Relaxed structures: Im-3m Na(110) on P21/c MoO2(010)

7 cells of Na(110) on 3 of MoO2(010), with [1-10] along [001]; the film is strained by −2.0% and −4.8% in the plane and +2.3% along its normal. The learned potential PET-MAD placed the film on the substrate, for up to three pairs of terminations. DFT then relaxed up to 6 Å on each side of the interface, with the rest of the substrate held and the rest of the film rigid, and the same atoms of each slab alone.

The interface (Mo30Na28O60), relaxed in r2SCAN+rVV10:
118
Lattice="2.8352 4.8711 0 -13.7662 4.8711 0 0 0 36" pbc="T T F"
O -13.605 4.881 6.508
O -8.071 4.881 6.508
O -2.537 4.881 6.508
O -6.389 2.703 6.802
O -0.855 2.703 6.802
O -9.087 7.574 6.802
Mo -0.628 1.095 7.855
Mo -8.861 5.966 7.855
Mo -3.327 5.966 7.855
Mo -7.501 3.765 7.951
Mo -1.967 3.765 7.951
Mo -10.199 8.637 7.951
O -2.299 1.939 8.72
O -10.531 6.81 8.72
O -4.997 6.81 8.72
O -9.241 4.236 8.786
O -3.707 4.236 8.786
O 1.826 4.236 8.786
O -5.081 1.832 9.178
O 0.453 1.832 9.178
O -11.867 4.432 9.249
O -6.333 4.432 9.249
O -0.8 4.432 9.249
O -7.78 6.703 9.178
Mo -3.473 1.383 10.271
Mo -4.78 3.479 10.332
Mo 0.754 3.479 10.332
Mo -11.706 6.254 10.271
Mo -6.172 6.254 10.271
Mo -7.478 8.35 10.332
O -10.13 5.311 11.212
O -4.597 5.311 11.212
O 0.937 5.311 11.212
O -3.148 3.035 11.325
O -11.38 7.906 11.325
O -5.846 7.906 11.325
O -12.81 5.456 11.632
O -7.276 5.456 11.632
O -1.742 5.456 11.632
O -6.026 2.874 11.719
O -0.492 2.874 11.719
O -8.725 7.745 11.719
Mo -0.669 1.039 12.673
Mo -7.563 3.832 12.749
Mo -2.03 3.832 12.749
Mo -8.901 5.91 12.673
Mo -3.368 5.91 12.673
Mo -10.262 8.703 12.749
O -2.229 1.98 13.68
O -10.456 6.853 13.68
O -4.921 6.854 13.681
O -9.199 4.276 13.77
O -3.673 4.274 13.759
O 1.865 4.275 13.761
O -5.097 1.815 14.111
O 0.436 1.824 14.092
O -7.79 6.692 14.093
O -11.871 4.42 14.214
O -6.337 4.42 14.219
O -0.813 4.424 14.229
Mo -3.457 1.387 15.106
Mo -4.737 3.482 15.143
Mo 0.79 3.484 15.146
Mo -11.704 6.255 15.095
Mo -6.161 6.252 15.102
Mo -7.437 8.346 15.142
O -3.107 3.033 16.217
O -10.151 5.326 16.192
O -4.594 5.345 16.179
O 0.935 5.33 16.188
O -11.358 7.893 16.223
O -5.825 7.881 16.251
O -5.88 2.941 16.712
O -0.364 2.913 16.689
O -12.771 5.509 16.681
O -7.243 5.501 16.692
O -8.592 7.794 16.695
O -1.673 5.548 16.771
Mo -0.736 1.164 17.498
Mo -8.976 6.029 17.462
Mo -3.44 6.039 17.499
Mo -7.527 3.705 17.557
Mo -2.001 3.711 17.561
Mo -10.235 8.584 17.552
O -1.71 2.224 18.911
O -9.866 7.144 18.897
O -8.323 4.912 18.96
O -2.687 4.902 19.027
O -13.634 4.999 18.969
O -4.203 7.185 18.952
Na -3.881 1.694 19.478
Na -11.69 6.047 19.765
Na -4.437 5.367 20.424
Na -8.419 6.77 20.56
Na -7.901 3.554 20.678
Na -1.519 3.494 20.759
Na 1.888 4.712 20.84
Na 0.529 2.101 23.503
Na -6.101 2.736 23.504
Na -9.809 4.805 23.483
Na 0.057 5.623 23.583
Na -6.521 6.195 23.59
Na -10.061 8.29 23.636
Na -3.078 4.186 23.758
Na -4.448 1.721 26.671
Na -1.266 3.113 26.671
Na -7.976 3.809 26.671
Na 1.916 4.505 26.671
Na -4.794 5.2 26.671
Na -11.504 5.896 26.671
Na -8.322 7.288 26.671
Na 0.496 2.065 29.62
Na -6.214 2.761 29.62
Na -3.033 4.153 29.62
Na -9.742 4.849 29.62
Na 0.149 5.545 29.62
Na -6.561 6.241 29.62
Na -10.089 8.328 29.62

The strained slab of Im-3m Na(110) alone (Na28), relaxed in r2SCAN+rVV10:
28
Lattice="2.8352 4.8711 0 -13.7662 4.8711 0 0 0 22.4" pbc="T T F"
Na -4.454 1.686 6.758
Na -1.272 3.077 6.758
Na -7.982 3.773 6.758
Na 1.91 4.469 6.758
Na -4.8 5.165 6.758
Na -11.51 5.861 6.758
Na -8.329 7.253 6.758
Na 0.495 2.038 9.709
Na -6.215 2.734 9.709
Na -3.034 4.126 9.709
Na -9.743 4.822 9.709
Na 0.148 5.517 9.709
Na -6.562 6.213 9.709
Na -10.09 8.301 9.709
Na -4.452 1.69 12.693
Na -1.271 3.082 12.693
Na -7.981 3.777 12.693
Na 1.911 4.473 12.693
Na -4.799 5.169 12.693
Na -11.509 5.865 12.693
Na -8.327 7.257 12.693
Na 0.491 2.034 15.642
Na -6.219 2.73 15.642
Na -3.037 4.122 15.642
Na -9.747 4.818 15.642
Na 0.145 5.513 15.642
Na -6.565 6.209 15.642
Na -10.094 8.297 15.642
